Relaxed structures from a DFT study of a Si dangling bond (backed by two N and one O) near the interface of SiO2 on Si3N4

They can include metastable forms and reference structures, such as a clean host or a free molecule. Learned potentials proposed many of the starting structures, and made any amorphous part.

A reaction's end (H11N81O75Si97), relaxed in HSE06:
264
Lattice="11.3 0 0 0 11.3 0 0.0291 0.0511 25.4063" pbc="T T T"
O 6.325 10.112 0.126
Si 9.726 2.437 0.16
Si 6.859 8.583 0.226
N 1.775 6.468 0.333
Si 3.226 9.72 0.289
O 9.034 5.885 0.359
N 10.715 7.897 0.448
O 10.303 10.627 0.447
O 11.145 3.166 0.733
O 5.016 5.901 0.765
N 4.195 8.354 0.807
N 1.676 9.277 0.849
Si 1.041 2.076 1.013
Si 6.107 4.765 1.093
N 3.795 11.133 1.064
Si 5.527 10.913 1.244
Si 3.434 3.777 1.331
N 8.59 2.831 1.393
Si 10.016 6.632 1.415
N 6.271 1.056 1.544
O 2.476 2.505 1.672
N 5.059 3.499 1.724
N 6.63 7.916 1.815
N 11.21 5.551 2.029
Si 1.537 6.137 1.961
Si 10.481 11.09 2.015
Si 7.817 1.453 2.103
N 0.404 1.026 2.209
N 2.714 4.952 2.323
N 7.176 5.199 2.386
Si 5.053 8.417 2.364
N 8.856 0.175 2.493
Si 1.342 9.194 2.553
Si 5.547 2.145 2.683
Si 8.114 3.799 2.772
N 5.24 10.062 2.771
Si 7.401 6.862 2.937
N 9.143 7.107 2.894
N 11.045 9.74 2.894
Si 3.788 11.03 2.861
H 10.354 9.008 3.008
N 1.526 7.549 3.067
H 8.432 10.781 3.1
N 7.099 2.511 3.367
Si 10.983 4.662 3.477
H 3.546 7.021 3.479
N 2.392 10.227 3.474
N 4.329 1.27 3.612
N 4.403 7.507 3.679
Si 0.655 1.763 3.839
N 0.875 3.475 3.752
N 9.51 3.879 3.768
Si 2.386 4.263 3.846
H 9.67 1.834 4.134
Si 9.649 6.741 4.538
N 6.807 7.348 4.55
N 10.46 1.381 4.555
N 2.423 5.686 4.728
N 11.163 6.042 4.657
Si 1.353 6.938 4.719
N 1.95 1.17 4.851
N 3.434 3.537 4.982
Si 3.525 1.873 5.074
N 8.447 5.579 5.123
Si 5.23 7.205 5.147
Si 1.885 10.748 5.07
H 7.402 2.492 5.201
Si 9.029 4.043 5.466
N 0.329 10.444 5.681
Si 10.284 0.334 5.818
N 9.236 7.817 5.827
Si 7.77 6.865 5.911
N 8.044 2.743 5.96
Si 3.307 4.994 5.956
N 4.863 5.671 6.019
N 1.861 7.713 6.207
N 3.067 10.161 6.211
N 8.915 10.701 6.277
H 10.832 5.036 6.388
H 5.548 10.683 6.416
N 5.061 8.285 6.538
N 4.167 1.545 6.664
N 10.165 4.328 6.67
Si 3.353 8.541 6.784
Si 9.285 9.101 6.895
Si 4.272 11.145 6.955
N 10.724 0.843 7.361
N 2.28 5.176 7.367
Si 5.788 5.282 7.429
N 6.993 6.57 7.388
Si 0.363 10.641 7.388
Si 7.463 2.503 7.551
N 6.055 3.554 7.653
Si 1.835 6.802 7.735
N 7.683 9.176 7.732
Si 7.97 10.908 7.748
Si 6.317 8.148 7.842
N 6.789 0.882 7.912
N 10.758 9.285 7.946
N 1.64 0.216 8.142
Si 4.67 2.552 8.075
N 0.585 3.161 8.274
Si 10.252 3.801 8.251
N 3.169 7.705 8.316
Si 0.54 1.498 8.428
N 8.926 2.718 8.505
Si 1.956 4.072 8.626
N 4.212 10.85 8.684
N 4.901 5.554 8.846
N 3.262 3.092 8.875
N 0.59 6.955 8.936
Si 5.657 0.377 9.226
N 8.869 11.164 9.187
Si 0.24 8.606 9.296
Si 4.297 7.028 9.435
Si 2.597 10.974 9.431
N 5.615 8.159 9.456
Si 9.412 1.457 9.575
N 10.223 4.865 9.596
H 5.27 4.994 9.604
N 5.087 1.863 9.697
N 1.692 9.553 9.861
N 11.091 1.268 9.979
N 1.713 4.839 10.159
H 9.385 4.824 10.156
Si 0.251 5.747 10.201
N 6.459 10.661 10.295
Si 3.562 2.303 10.409
N 2.41 0.997 10.666
Si 8.045 11.19 10.676
Si 5.87 9.147 10.838
N 10.908 8.684 10.888
N 8.445 1.583 10.974
N 3.866 6.501 11.028
H 8.802 7.043 11.043
Si 2.932 5.029 11.344
Si 0.653 0.86 11.376
Si 1.177 9.213 11.46
N 3.67 3.481 11.705
N 11.174 6.258 11.838
Si 9.977 7.542 11.768
O 7.054 8.752 11.913
N 4.478 9.174 11.911
N 8.705 10.764 12.227
Si 3.769 7.64 12.314
N 0.954 10.676 12.273
N 2.043 8.02 12.396
Si 9.084 1.175 12.486
N 10.789 1.591 12.597
O 2.24 5.423 12.773
O 5.601 4.741 12.938
Si 1.159 6.62 12.93
Si 7.444 9.94 12.997
N 6.093 11.063 13.031
Si 4.524 3.536 13.253
N 9.615 8.169 13.32
Si 4.62 10.24 13.313
H 10.184 8.984 13.521
O 3.272 11.118 13.516
O 5.407 2.242 13.59
O 8.039 1.646 13.662
N 4.66 7.057 13.751
Si 1.711 10.745 13.793
Si 6.013 5.967 13.912
O 7.459 6.759 13.887
Si 6.511 1.148 13.951
Si 0.115 1.878 14.137
O 1.17 3.089 14.21
O 0.844 6.886 14.51
Si 8.416 7.944 14.52
O 0.94 0.57 14.618
O 3.59 3.731 14.61
N 7.576 9.445 14.646
O 1.518 9.428 14.675
N 4.858 9.547 14.896
O 10.245 2.132 15.198
Si 4.523 7.921 15.243
O 6.211 5.168 15.32
Si 2.239 3.291 15.424
O 6.4 0.533 15.464
Si 1.535 8.025 15.455
Si 6.294 10.195 15.627
O 3.054 7.635 15.828
O 9.113 7.759 15.964
O 2.42 1.877 16.251
O 5.633 7.397 16.331
O 1.528 4.366 16.463
Si 6.336 5.971 16.712
Si 10.241 1.974 16.798
O 10.504 5.8 16.846
O 0.822 8.245 16.879
O 8.758 1.522 17.176
Si 9.301 6.796 17.246
O 6.167 9.966 17.239
O 0.092 0.962 17.278
O 7.823 6.109 17.345
Si 1.697 0.893 17.376
Si 0.206 4.659 17.401
O 10.569 3.363 17.511
O 1.97 10.571 17.488
O 5.479 5.114 17.737
Si 1.225 9.247 18.102
O 4.696 2.776 18.376
Si 7.98 1.775 18.557
O 7.287 3.239 18.584
Si 5.846 10.759 18.623
O 6.842 0.692 18.725
O 2.276 1.562 18.735
Si 5.812 3.896 18.727
O 9.666 7.513 18.669
O 4.39 0.148 18.767
O 11.11 9.686 18.76
O 0.584 5.061 18.904
Si 3.84 1.629 19.135
O 2.106 8.386 19.184
Si 9.986 8.842 19.567
O 9.049 1.49 19.724
O 8.567 9.574 19.779
O 6.046 9.824 19.938
O 5.746 4.608 20.168
O 3.832 6.539 20.194
Si 0.739 4.954 20.503
Si 2.508 7.453 20.466
O 3.928 2.098 20.675
O 1.837 3.793 20.739
O 1.311 6.428 20.911
Si 7.38 9.826 20.865
Si 4.836 5.593 21.066
O 10.587 8.753 21.087
Si 8.969 0.983 21.257
O 10.65 4.545 21.298
Si 3.136 3.224 21.515
O 7.675 11.306 21.511
O 10.249 0.071 21.616
O 2.882 8.432 21.71
O 8.956 2.41 22.034
O 3.998 4.525 21.954
O 5.785 6.524 21.956
O 7.285 8.679 22.01
Si 10.851 9.974 22.157
O 1.137 10.257 22.348
Si 10.056 3.529 22.453
O 2.678 2.438 22.824
Si 6.801 7.374 22.865
Si 2.192 9.19 22.95
O 11.304 2.659 22.962
O 8.055 6.416 23.275
O 10.181 9.533 23.555
Si 1.413 2.898 23.686
O 9.364 4.295 23.733
O 1.451 4.584 23.739
O 1.268 8.14 23.778
O 3.66 6.513 24.009
O 3.233 9.801 24.044
N 6.092 7.754 24.375
Si 8.334 5.337 24.454
Si 2.519 5.478 24.584
O 1.488 1.809 24.892
O 6.982 4.648 25.079
Si 4.689 7.146 25.126
Si 9.923 9.294 25.126
O 3.329 4.211 25.195
O 8.423 8.789 25.278
Si 1.063 7.994 25.369
